Relaxed surfaces of ZrTa2 (I4/mmm)

Miller indices refer to the conventional cell with roughly a = 3.3 Å, c = 32.5 Å. A slab's termination, or an adsorbate's site, needn't be the most stable one. Unless it was free, the lattice is the bulk crystal's, which may come from another functional.

A (001) slab (6 Ta and 3 Zr atoms), relaxed in r2SCAN with the first 3 atoms held:
9
Lattice="3.318 0 0 0 3.318 0 0 0 29.014" pbc="T T F"
Ta 1.659 1.659 12.604
Ta 0 0 14.271
Ta 1.659 1.659 15.916
Zr 0 0 7.609
Ta 1.659 1.659 9.334
Ta 0 0 10.949
Ta 0 0 17.476
Zr 1.659 1.659 19.382
Zr 0 0 21.338

A (110) slab (30 Ta and 15 Zr atoms), relaxed in r2SCAN:
45
Lattice="4.6924 0 0 -2.3462 16.1535 0 0 0 24.3847" pbc="T T F"
Zr 0 0 7.404
Zr 2.346 2.313 7.429
Zr 0 13.84 7.429
Ta 0 4.133 7.677
Ta 2.346 5.661 7.655
Ta 0 7.263 7.714
Ta 2.346 8.891 7.714
Ta 0 10.493 7.655
Ta 2.346 12.021 7.677
Zr 2.346 0 9.459
Zr 0 2.021 9.685
Zr 2.346 14.133 9.685
Ta 2.346 3.926 9.821
Ta 0 12.228 9.821
Ta 0 5.558 9.938
Ta 2.346 7.22 9.94
Ta 0 8.933 9.94
Ta 2.346 10.596 9.938
Zr 0 0 12.192
Zr 2.346 2.024 12.192
Ta 0 3.827 12.192
Ta 2.346 5.451 12.192
Ta 0 7.19 12.192
Ta 2.346 8.964 12.192
Ta 0 10.702 12.192
Ta 2.346 12.327 12.192
Zr 0 14.129 12.192
Ta 0 5.558 14.447
Ta 2.346 7.22 14.445
Ta 0 8.933 14.445
Ta 2.346 10.596 14.447
Ta 2.346 3.926 14.563
Ta 0 12.228 14.563
Zr 0 2.021 14.7
Zr 2.346 14.133 14.7
Zr 2.346 0 14.925
Ta 0 4.133 16.708
Ta 2.346 5.661 16.73
Ta 0 7.263 16.671
Ta 2.346 8.891 16.671
Ta 0 10.493 16.73
Ta 2.346 12.021 16.708
Zr 0 0 16.981
Zr 2.346 2.313 16.956
Zr 0 13.84 16.956

A (105) slab (24 Ta and 12 Zr atoms), relaxed in r2SCAN with the first 14 atoms held:
36
Lattice="3.318 0 0 -1.659 18.1588 0 0 0 26.0805" pbc="T T F"
Zr 0 17.789 11.066
Ta 1.659 7.168 11.207
Zr 1.659 15.127 11.564
Ta 0 4.928 11.922
Zr 0 12.466 12.063
Ta 1.659 2.706 12.646
Ta 1.659 10.031 12.677
Ta 0 0.549 13.403
Ta 0 7.874 13.435
Zr 0 16.273 14.018
Ta 1.659 5.653 14.159
Zr 1.659 13.612 14.516
Ta 0 3.412 14.873
Zr 0 10.951 15.015
Ta 0 3.639 7.766
Ta 0.001 10.842 7.828
Zr 1.659 1.271 8.102
Ta 1.659 8.691 8.29
Zr 1.659 16.711 8.777
Ta 0 6.496 8.98
Zr 0.001 13.997 9.129
Ta 1.659 4.249 9.728
Ta 1.66 11.573 9.769
Ta 0 2.05 10.38
Ta 0 9.359 10.472
Ta 1.659 1.222 15.609
Ta 1.659 8.53 15.701
Ta 1.658 17.166 16.312
Ta 0 6.331 16.353
Zr -0.001 14.742 16.951
Ta 1.659 4.085 17.101
Zr 1.659 12.028 17.303
Ta 0 1.89 17.79
Zr 0 9.31 17.979
Ta 1.659 6.942 18.314
Ta -0.001 17.898 18.253

A (109) slab (30 Ta and 15 Zr atoms), relaxed in r2SCAN with the first 9 atoms held:
45
Lattice="3.318 0 0 -1.659 21.9971 0 0 0 25.3375" pbc="T T F"
Ta 0 16.264 12.373
Zr 1.659 18.775 12.435
Ta 1.659 13.983 12.524
Ta 0 11.649 12.625
Ta 1.659 9.299 12.712
Zr 0 21.472 12.669
Ta 0 6.965 12.814
Zr 0 2.173 12.903
Ta 1.659 4.683 12.964
Zr 0 0.998 7.518
Ta 0 20.588 7.656
Ta 1.659 18.397 7.761
Zr 1.659 4.071 7.932
Ta 1.659 13.817 7.949
Ta 0 16.109 7.878
Zr 0 6.804 8.057
Ta 0 11.536 8.054
Ta 1.659 9.295 8.157
Zr 1.659 1.771 9.972
Ta 0 18.537 9.97
Zr 1.659 21.058 10.009
Ta 1.659 16.226 10.124
Ta 0 13.907 10.206
Ta 1.659 11.57 10.301
Zr 0 4.492 10.43
Ta 0 9.246 10.378
Ta 1.659 6.967 10.487
Ta 0 13.981 14.851
Zr 1.659 16.455 14.908
Ta 0 9.377 15.036
Ta 1.659 11.702 14.96
Ta 1.659 7.041 15.132
Ta 0 4.722 15.213
Zr 1.659 21.887 15.329
Ta 1.659 2.41 15.368
Zr 0 19.177 15.366
Ta 0 11.653 17.18
Ta 1.659 9.412 17.283
Zr 1.659 14.144 17.281
Ta 0 7.131 17.388
Zr 0 16.876 17.405
Ta 1.659 4.839 17.459
Ta 0 2.551 17.576
Ta 1.659 0.36 17.681
Zr 1.659 19.95 17.82

A (1 0 11) slab (60 Ta and 30 Zr atoms), relaxed in r2SCAN with the first 32 atoms held:
90
Lattice="3.318 0 0 0 48.7427 0 0 0 25.996" pbc="T T F"
Ta 0 11.965 11.005
Ta 1.659 36.336 11.005
Ta 1.659 14.25 11.084
Ta 0 38.621 11.084
Zr 0 16.742 11.396
Zr 1.659 41.113 11.396
Zr 1.659 19.402 11.898
Zr 0 43.774 11.898
Zr 0 22.063 12.401
Zr 1.659 46.434 12.401
Ta 0 0.183 12.713
Ta 1.659 24.555 12.713
Ta 1.659 2.468 12.791
Ta 0 26.84 12.791
Ta 0 4.801 12.924
Ta 1.659 29.172 12.924
Ta 1.659 7.148 13.072
Ta 0 31.519 13.072
Ta 0 9.481 13.205
Ta 1.659 33.852 13.205
Ta 1.659 11.765 13.283
Ta 0 36.137 13.283
Zr 0 14.258 13.595
Zr 1.659 38.629 13.595
Zr 1.659 16.918 14.098
Zr 0 41.289 14.098
Zr 0 19.578 14.6
Zr 1.659 43.95 14.6
Ta 1.659 22.07 14.912
Ta 0 46.442 14.912
Ta 0 24.355 14.991
Ta 1.659 48.726 14.991
Zr 0 0.373 7.815
Zr 1.659 2.911 7.957
Zr 0 27.293 8.151
Ta 0 5.31 8.412
Ta 1.659 29.648 8.374
Ta 1.659 7.531 8.512
Ta 0 31.9 8.516
Ta 0 9.796 8.622
Ta 1.659 34.152 8.623
Ta 1.659 12.065 8.761
Ta 0 36.444 8.771
Ta 0 14.371 8.88
Ta 1.659 38.753 8.885
Ta 1.659 16.545 9.028
Ta 0 40.947 9.038
Zr 0 19.048 9.319
Zr 1.659 43.433 9.278
Zr 1.659 21.758 9.833
Zr 0 46.275 9.774
Zr 1.659 0.192 10.242
Zr 0 24.59 10.242
Ta 0 2.677 10.421
Ta 1.659 27.072 10.484
Ta 1.659 4.976 10.601
Ta 0 29.374 10.594
Ta 0 7.318 10.758
Ta 1.659 31.696 10.76
Ta 1.659 9.657 10.888
Ta 0 34.024 10.887
Ta 0 2.292 15.108
Ta 1.659 26.667 15.109
Ta 1.659 4.631 15.238
Ta 0 28.995 15.236
Ta 0 6.973 15.395
Ta 1.659 31.317 15.402
Ta 0 33.62 15.512
Ta 1.659 9.272 15.575
Zr 0 11.757 15.754
Zr 1.659 36.102 15.754
Zr 1.659 14.417 16.222
Zr 0 38.934 16.163
Zr 0 17.259 16.718
Zr 1.659 41.644 16.677
Ta 1.659 19.744 16.958
Ta 0 44.147 16.968
Ta 0 21.939 17.111
Ta 1.659 46.32 17.116
Ta 1.659 24.247 17.225
Ta 0 48.627 17.235
Ta 1.659 2.153 17.374
Ta 0 26.54 17.373
Ta 0 4.418 17.484
Ta 1.659 28.792 17.48
Ta 1.659 6.639 17.584
Ta 0 31.043 17.622
Zr 1.659 33.399 17.845
Zr 0 9.038 18.039
Zr 1.659 11.575 18.181

A (111) slab (54 Ta and 27 Zr atoms), relaxed in r2SCAN with the first 30 atoms held:
81
Lattice="4.6924 0 0 -2.3462 32.3921 0 0 0 25.3751" pbc="T T F"
Zr 2.346 32.052 10.855
Zr 2.346 1.794 11.01
Ta 0 3.675 11.147
Ta 2.346 5.244 11.261
Ta 0 6.884 11.38
Ta 2.346 8.547 11.5
Ta 0 10.188 11.62
Ta 2.346 11.757 11.734
Zr 0 13.637 11.87
Zr 2.346 15.771 12.025
Zr 0 17.905 12.18
Ta 2.346 19.786 12.317
Ta 0 21.355 12.431
Ta 2.346 22.995 12.55
Ta 0 24.658 12.67
Ta 2.346 26.299 12.79
Ta 0 27.868 12.904
Zr 2.346 29.748 13.04
Zr 0 31.882 13.195
Zr 0 1.624 13.35
Ta 2.346 3.505 13.487
Ta 0 5.074 13.601
Ta 2.346 6.714 13.72
Ta 0 8.377 13.84
Ta 2.346 10.018 13.96
Ta 0 11.587 14.074
Zr 2.346 13.467 14.21
Zr 0 15.601 14.365
Zr 2.346 17.735 14.52
Ta 0 19.616 14.657
Zr 0 18.599 7.459
Ta 2.346 20.249 7.848
Ta 0 21.729 7.835
Ta 2.346 23.359 8.037
Ta 0 24.993 8.136
Ta 2.346 26.61 8.224
Ta 0 28.138 8.4
Zr 2.346 30.019 8.425
Zr 0 32.231 8.669
Zr 0 2.018 8.759
Ta 2.346 3.859 8.969
Ta 0 5.417 9.022
Ta 2.346 7.041 9.162
Ta 0 8.715 9.283
Ta 2.346 10.332 9.381
Ta 0 11.894 9.561
Zr 2.346 13.781 9.595
Zr 2.346 18.028 9.744
Zr 0 15.98 9.813
Ta 0 19.917 9.963
Ta 2.346 21.536 10.162
Ta 0 23.169 10.231
Ta 2.346 24.841 10.361
Ta 0 26.459 10.498
Ta 2.346 28.072 10.56
Zr 0 29.962 10.665
Ta 2.346 21.211 14.722
Ta 0 22.827 14.869
Ta 2.346 24.489 14.992
Ta 0 26.115 15.081
Ta 2.346 27.713 15.266
Zr 0 29.629 15.434
Zr 2.346 1.458 15.635
Ta 0 3.369 15.689
Ta 2.346 4.923 15.848
Zr 2.346 31.78 15.759
Ta 0 6.534 15.942
Ta 2.346 8.22 16.063
Ta 0 9.83 16.193
Ta 2.346 11.401 16.247
Zr 0 13.266 16.459
Zr 2.346 15.451 16.528
Zr 0 17.642 16.779
Ta 2.346 19.526 16.803
Ta 0 21.064 17
Ta 2.346 22.669 17.098
Ta 0 24.323 17.21
Ta 2.346 25.921 17.36
Ta 0 27.478 17.384
Zr 2.346 29.326 17.648
Zr 0 31.493 17.778

A (112) slab (30 Ta and 15 Zr atoms), relaxed in r2SCAN with the first 16 atoms held:
45
Lattice="4.6924 0 0 0 16.323 0 0 0 26.3016" pbc="T T F"
Ta 2.346 11.328 11.258
Zr 0 13.194 11.529
Zr 2.346 15.311 11.836
Zr 0 1.106 12.144
Ta 2.346 2.972 12.415
Ta 0 4.528 12.641
Ta 2.346 6.156 12.877
Ta 0 7.806 13.117
Ta 2.346 9.434 13.353
Ta 0 10.991 13.579
Zr 2.346 12.857 13.85
Zr 0 14.974 14.158
Zr 2.346 0.768 14.465
Ta 0 2.634 14.737
Ta 2.346 4.191 14.963
Ta 0 5.819 15.199
Zr 0 2.133 7.49
Ta 2.346 3.749 7.997
Ta 0 5.232 8.083
Ta 2.346 6.841 8.397
Ta 0 8.459 8.614
Ta 2.346 10.066 8.81
Ta 0 11.581 9.112
Zr 2.346 13.457 9.266
Zr 2.346 1.398 9.734
Zr 0 15.657 9.651
Ta 0 3.268 10.077
Ta 2.346 4.871 10.393
Ta 0 6.491 10.578
Ta 2.346 8.147 10.826
Ta 0 9.746 11.08
Ta 2.346 7.461 15.427
Ta 0 9.078 15.628
Ta 2.346 10.663 15.924
Zr 0 12.562 16.223
Zr 0 0.454 16.731
Zr 2.346 14.681 16.679
Ta 2.346 2.348 16.919
Ta 0 3.881 17.196
Ta 2.346 5.482 17.405
Ta 0 7.14 17.634
Ta 2.346 8.722 17.886
Ta 0 10.27 18.023
Zr 2.346 12.104 18.405
Zr 0 14.25 18.693

A (112) slab (60 Ta and 30 Zr atoms), relaxed in r2SCAN with the first 36 atoms held:
90
Lattice="4.6924 0 0 0 32.646 0 0 0 26.6091" pbc="T T F"
Ta 0 8.481 11.103
Ta 0 24.804 11.103
Ta 2.346 10.109 11.339
Ta 2.346 26.431 11.339
Ta 0 11.665 11.565
Ta 0 27.988 11.565
Zr 2.346 13.531 11.836
Zr 2.346 29.854 11.836
Zr 0 15.649 12.144
Zr 0 31.972 12.144
Zr 2.346 1.443 12.451
Zr 2.346 17.766 12.451
Ta 0 3.309 12.722
Ta 0 19.632 12.722
Ta 2.346 4.866 12.948
Ta 2.346 21.189 12.948
Ta 0 6.494 13.185
Ta 0 22.817 13.185
Ta 2.346 8.143 13.424
Ta 2.346 24.466 13.424
Ta 0 9.771 13.661
Ta 0 26.094 13.661
Ta 2.346 11.328 13.887
Ta 2.346 27.651 13.887
Zr 0 13.194 14.158
Zr 0 29.517 14.158
Zr 2.346 15.311 14.465
Zr 2.346 31.634 14.465
Zr 0 1.106 14.773
Zr 0 17.429 14.773
Ta 2.346 2.972 15.044
Ta 2.346 19.295 15.044
Ta 0 4.528 15.27
Ta 0 20.851 15.27
Ta 2.346 6.156 15.507
Ta 2.346 22.479 15.507
Zr 0 0.038 7.605
Zr 2.346 18.791 7.8
Zr 2.346 2.186 7.895
Ta 0 4.016 8.284
Ta 0 20.409 8.307
Ta 2.346 5.569 8.424
Ta 2.346 21.892 8.386
Ta 0 7.149 8.674
Ta 0 23.503 8.686
Ta 2.346 8.799 8.901
Ta 2.346 25.134 8.898
Ta 0 10.412 9.112
Ta 0 26.747 9.102
Ta 2.346 11.943 9.397
Ta 2.346 28.275 9.377
Zr 0 13.804 9.569
Zr 0 30.163 9.569
Zr 2.346 32.25 9.607
Zr 2.346 16.003 9.959
Zr 0 18.057 10.04
Zr 0 1.727 10.079
Ta 2.346 3.627 10.382
Ta 2.346 19.928 10.385
Ta 0 5.214 10.677
Ta 0 21.539 10.698
Ta 2.346 6.831 10.881
Ta 2.346 23.16 10.875
Ta 0 7.806 15.729
Ta 0 24.123 15.734
Ta 2.346 9.423 15.932
Ta 2.346 25.744 15.911
Ta 0 11.01 16.227
Ta 0 27.355 16.224
Zr 2.346 12.91 16.53
Zr 2.346 29.226 16.569
Zr 0 31.28 16.65
Zr 2.346 0.833 17.04
Zr 0 15.033 17.002
Zr 2.346 17.12 17.041
Ta 0 2.694 17.213
Ta 0 19.008 17.232
Ta 2.346 4.225 17.497
Ta 2.346 20.536 17.507
Ta 0 5.838 17.708
Ta 0 22.149 17.711
Ta 2.346 7.488 17.935
Ta 2.346 23.78 17.923
Ta 0 9.067 18.185
Ta 0 25.39 18.223
Ta 2.346 10.621 18.325
Ta 2.346 26.874 18.302
Zr 0 12.451 18.714
Zr 0 28.492 18.809
Zr 2.346 14.599 19.004

A (111) slab (54 Ta and 27 Zr atoms), relaxed in r2SCAN with the first 31 atoms held:
81
Lattice="4.6924 0 0 -2.3462 32.3921 0 0 0 25.3935" pbc="T T F"
Zr 0 15.941 10.718
Zr 2.346 18.075 10.873
Ta 0 19.956 11.01
Ta 2.346 21.525 11.124
Ta 0 23.165 11.243
Ta 2.346 24.828 11.364
Ta 0 26.469 11.483
Ta 2.346 28.038 11.597
Zr 0 29.918 11.734
Zr 2.346 32.052 11.888
Zr 2.346 1.794 12.043
Ta 0 3.675 12.18
Ta 2.346 5.244 12.294
Ta 0 6.884 12.413
Ta 2.346 8.547 12.534
Ta 0 10.188 12.653
Ta 2.346 11.757 12.767
Zr 0 13.637 12.904
Zr 2.346 15.771 13.059
Zr 0 17.905 13.213
Ta 2.346 19.786 13.35
Ta 0 21.355 13.464
Ta 2.346 22.995 13.583
Ta 0 24.658 13.704
Ta 2.346 26.299 13.823
Ta 0 27.868 13.937
Zr 2.346 29.748 14.074
Zr 0 31.882 14.229
Zr 0 1.624 14.383
Ta 2.346 3.505 14.52
Ta 0 5.074 14.634
Ta 2.346 5.755 7.749
Ta 0 4.186 7.769
Ta 0 7.212 7.858
Ta 2.346 8.936 8.007
Ta 0 10.52 8.096
Ta 2.346 12.031 8.254
Zr 0 13.939 8.3
Zr 2.346 16.135 8.539
Zr 0 18.3 8.627
Ta 2.346 20.147 8.827
Ta 0 21.702 8.881
Ta 2.346 23.311 9.02
Ta 0 24.989 9.147
Ta 2.346 26.606 9.247
Ta 0 28.166 9.424
Zr 2.346 30.051 9.476
Ta 2.346 3.839 9.733
Zr 0 32.221 9.714
Zr 0 1.989 9.764
Ta 0 5.452 10.037
Ta 2.346 7.082 10.126
Ta 0 8.732 10.208
Ta 2.346 10.364 10.367
Ta 0 11.969 10.432
Zr 2.346 13.857 10.538
Ta 2.346 6.709 14.733
Ta 0 8.37 14.86
Ta 2.346 10.004 14.947
Ta 0 11.61 15.159
Zr 2.346 13.515 15.362
Ta 0 19.653 15.546
Zr 0 15.596 15.643
Zr 2.346 17.809 15.701
Ta 2.346 21.21 15.751
Ta 0 22.818 15.822
Ta 2.346 24.498 15.931
Ta 0 26.105 16.063
Ta 2.346 27.674 16.112
Zr 0 29.545 16.321
Zr 2.346 31.733 16.397
Zr 2.346 1.517 16.639
Ta 0 3.391 16.703
Ta 2.346 4.949 16.871
Ta 0 6.555 16.981
Ta 2.346 8.195 17.083
Ta 0 9.795 17.227
Ta 2.346 11.335 17.266
Zr 0 13.164 17.588
Zr 2.346 15.488 17.68
Zr 0 17.772 17.728

A (111) slab (54 Ta and 27 Zr atoms), relaxed in r2SCAN with the first 31 atoms held:
81
Lattice="4.6924 0 0 -2.3462 32.3921 0 0 0 25.4093" pbc="T T F"
Ta 2.346 5.244 10.77
Ta 0 6.884 10.889
Ta 2.346 8.547 11.01
Ta 0 10.188 11.129
Ta 2.346 11.757 11.243
Zr 0 13.637 11.38
Zr 2.346 15.771 11.535
Zr 0 17.905 11.69
Ta 2.346 19.786 11.826
Ta 0 21.355 11.94
Ta 2.346 22.995 12.059
Ta 0 24.658 12.18
Ta 2.346 26.299 12.299
Ta 0 27.868 12.413
Zr 2.346 29.748 12.55
Zr 0 31.882 12.705
Zr 0 1.624 12.86
Ta 2.346 3.505 12.996
Ta 0 5.074 13.11
Ta 2.346 6.714 13.229
Ta 0 8.377 13.35
Ta 2.346 10.018 13.469
Ta 0 11.587 13.583
Zr 2.346 13.467 13.72
Zr 0 15.601 13.875
Zr 2.346 17.735 14.03
Ta 0 19.616 14.166
Ta 2.346 21.185 14.28
Ta 0 22.825 14.399
Ta 2.346 24.488 14.52
Ta 0 26.129 14.639
Ta 0 25.083 7.847
Ta 2.346 26.687 7.767
Ta 0 28.101 7.9
Zr 2.346 29.987 7.899
Zr 0 32.232 8.028
Zr 0 2.096 8.159
Ta 2.346 3.909 8.448
Ta 0 5.442 8.518
Ta 2.346 7.045 8.663
Ta 0 8.708 8.793
Ta 2.346 10.321 8.891
Ta 0 11.876 9.065
Zr 2.346 13.756 9.123
Zr 0 15.939 9.361
Zr 2.346 18.124 9.437
Ta 0 19.983 9.622
Ta 2.346 21.521 9.663
Ta 0 23.092 9.785
Ta 2.346 24.769 9.761
Ta 0 26.464 10.064
Ta 2.346 28.093 10.102
Zr 0 29.999 10.137
Zr 2.346 32.104 10.111
Zr 2.346 1.751 10.401
Ta 0 3.635 10.612
Ta 2.346 27.738 14.798
Zr 0 29.621 15.009
Zr 2.346 1.373 15.272
Ta 0 3.28 15.307
Ta 2.346 4.909 15.345
Zr 2.346 31.66 15.298
Ta 0 6.603 15.648
Ta 2.346 8.28 15.624
Ta 0 9.852 15.747
Ta 2.346 11.389 15.788
Zr 0 13.248 15.973
Zr 2.346 15.434 16.049
Zr 0 17.617 16.287
Ta 2.346 19.496 16.345
Ta 0 21.051 16.518
Ta 2.346 22.664 16.616
Ta 0 24.328 16.746
Ta 2.346 25.93 16.892
Ta 0 27.464 16.962
Zr 2.346 29.276 17.25
Zr 0 31.532 17.381
Zr 0 1.385 17.51
Ta 2.346 3.271 17.509
Ta 0 4.686 17.642
Ta 2.346 6.29 17.562

A (118) slab (36 Ta and 18 Zr atoms), relaxed in r2SCAN:
54
Lattice="4.6924 0 0 2.3462 18.6818 0 0 0 29.2139" pbc="T T F"
Ta 4.692 3.806 7.846
Zr 4.692 1.016 8.555
Ta 2.346 5.174 8.586
Ta 2.346 2.563 9.409
Ta 4.692 6.42 9.388
Zr 2.345 16.286 9.5
Ta 2.345 7.86 10.279
Zr 4.692 18.276 10.397
Ta 4.692 3.807 10.454
Zr 2.347 13.197 10.491
Ta 4.691 9.239 11.03
Ta 2.346 5.216 11.314
Zr 4.692 15.161 11.252
Ta 4.692 1.152 11.407
Ta 2.346 10.503 11.919
Ta 4.692 6.643 12.168
Ta 2.346 2.498 12.276
Zr 4.692 12.225 12.334
Zr 2.346 16.959 12.427
Ta 2.346 8.021 13.052
Ta 4.692 3.928 13.2
Ta 4.692 18.589 13.368
Zr 2.346 13.967 13.456
Ta 4.693 9.467 13.792
Ta 2.346 5.393 14.122
Ta 4.693 1.245 14.204
Zr 4.691 15.776 14.368
Zr 2.347 10.98 14.846
Ta 4.692 6.829 15.01
Ta 2.346 2.681 15.092
Ta 2.346 17.289 15.422
Ta 2.346 8.167 15.846
Zr 4.693 12.789 15.758
Ta 4.692 4.146 16.014
Ta 2.346 0.053 16.162
Zr 4.693 9.797 16.787
Ta 2.346 5.577 16.938
Zr 2.347 14.531 16.88
Ta 4.693 1.431 17.046
Ta 4.692 16.253 17.295
Ta 4.693 6.923 17.807
Ta 2.346 2.859 17.9
Zr 2.347 11.595 17.962
Ta 2.347 17.517 18.184
Zr 4.692 13.559 18.723
Ta 4.693 4.268 18.76
Zr 2.346 8.481 18.817
Ta 2.348 0.214 18.935
Zr 4.693 10.471 19.713
Ta 4.693 1.655 19.826
Ta 2.347 5.511 19.805
Ta 2.346 2.9 20.628
Zr 4.693 7.058 20.659
Ta 4.693 4.268 21.368

A (118) slab (54 Ta and 27 Zr atoms), relaxed in r2SCAN:
81
Lattice="4.6924 0 0 2.3462 18.6818 0 0 0 35.2999" pbc="T T F"
Ta 4.694 3.728 7.899
Ta 2.348 5.11 8.608
Zr 4.692 0.972 8.655
Ta 4.692 6.359 9.367
Ta 2.347 2.528 9.498
Zr 2.347 16.344 9.621
Ta 2.345 7.803 10.204
Zr 2.347 13.262 10.404
Ta 4.693 3.787 10.517
Zr 4.694 18.292 10.515
Ta 4.693 9.179 10.917
Ta 2.347 5.208 11.346
Zr 4.694 15.201 11.38
Ta 4.694 1.169 11.535
Ta 2.348 10.458 11.69
Ta 4.693 6.634 12.167
Zr 4.694 12.174 12.192
Ta 2.347 2.544 12.384
Zr 2.347 17.029 12.562
Ta 2.347 8.042 12.996
Ta 4.693 3.979 13.28
Zr 2.347 13.971 13.345
Ta 2.348 -0.001 13.504
Ta 4.695 9.462 13.692
Ta 2.346 5.445 14.151
Ta 4.694 1.349 14.344
Zr 4.693 15.829 14.511
Zr 2.349 11.003 14.595
Ta 4.692 6.885 15.001
Ta 2.347 2.778 15.212
Zr 4.695 12.761 15.47
Ta 2.346 17.465 15.542
Ta 2.346 8.235 15.786
Ta 4.692 4.223 16.12
Ta 2.347 0.155 16.35
Zr 2.348 14.603 16.523
Zr 4.692 9.804 16.697
Ta 2.345 5.646 16.972
Ta 4.693 1.55 17.218
Ta 4.694 16.243 17.475
Zr 2.346 11.61 17.65
Ta 4.691 6.977 17.825
Ta 2.346 2.988 18.082
Ta 2.347 17.574 18.327
Zr 4.693 13.416 18.603
Zr 2.344 8.618 18.777
Ta 4.692 4.383 18.95
Ta 2.346 0.315 19.18
Ta 2.347 14.986 19.514
Ta 2.346 5.756 19.758
Zr 4.689 10.459 19.83
Ta 4.692 1.761 20.088
Ta 4.693 16.335 20.299
Zr 2.344 12.217 20.705
Zr 4.692 7.392 20.789
Ta 2.345 3.19 20.956
Ta 2.346 17.775 21.148
Ta 4.69 13.758 21.608
Ta 4.691 4.539 21.796
Ta 2.346 0.56 22.02
Zr 2.345 9.249 21.955
Ta 2.345 15.178 22.304
Zr 2.345 6.191 22.738
Ta 4.692 1.994 22.916
Zr 4.691 11.046 23.108
Ta 4.692 16.587 23.133
Ta 2.345 12.762 23.61
Ta 2.345 3.37 23.764
Zr 4.691 8.019 23.92
Ta 2.346 18.012 23.954
Ta 4.692 14.042 24.383
Ta 2.346 0.751 24.783
Zr 4.691 4.928 24.785
Zr 2.345 9.958 24.896
Ta 2.347 15.417 25.096
Zr 2.345 6.876 25.679
Ta 4.691 2.011 25.801
Ta 4.693 16.861 25.933
Zr 2.347 3.567 26.645
Ta 2.344 18.111 26.692
Ta 2.345 0.81 27.401

A (114) slab (30 Ta and 15 Zr atoms), relaxed in r2SCAN:
45
Lattice="4.6924 0 0 2.3462 16.8212 0 0 0 27.3247" pbc="T T F"
Zr 2.346 1.133 7.521
Ta 4.692 2.749 8.224
Ta 2.346 4.17 8.601
Ta 4.692 5.728 9.132
Zr 4.692 15.162 9.087
Zr 4.692 0.172 9.564
Ta 2.346 7.279 9.605
Ta 4.692 8.834 10.008
Ta 2.346 1.887 10.238
Ta 2.346 10.311 10.532
Ta 4.692 3.441 10.783
Zr 4.692 12.121 10.833
Zr 2.346 14.207 11.137
Ta 2.346 5.019 11.243
Ta 4.692 6.644 11.729
Zr 4.692 16.223 11.928
Ta 2.346 8.213 12.224
Ta 4.692 1.177 12.446
Ta 4.692 9.806 12.577
Ta 2.346 2.682 12.927
Zr 2.346 11.655 13.124
Ta 4.692 4.307 13.405
Zr 4.692 13.549 13.662
Ta 2.346 5.97 13.92
Zr 2.346 15.442 14.2
Ta 4.692 7.594 14.397
Ta 2.346 0.471 14.747
Ta 2.346 9.099 14.878
Ta 4.692 2.064 15.1
Zr 4.692 10.874 15.397
Ta 2.346 3.632 15.596
Ta 4.692 5.257 16.081
Zr 2.346 12.89 16.187
Ta 2.346 6.835 16.541
Zr 4.692 14.976 16.492
Ta 2.346 16.786 16.793
Ta 4.692 8.39 17.087
Ta 2.346 1.442 17.316
Ta 4.692 2.997 17.72
Zr 2.346 10.105 17.76
Ta 2.346 4.549 18.193
Zr 4.692 11.936 18.238
Ta 4.692 6.107 18.723
Ta 2.346 7.527 19.101
Zr 4.692 9.143 19.804
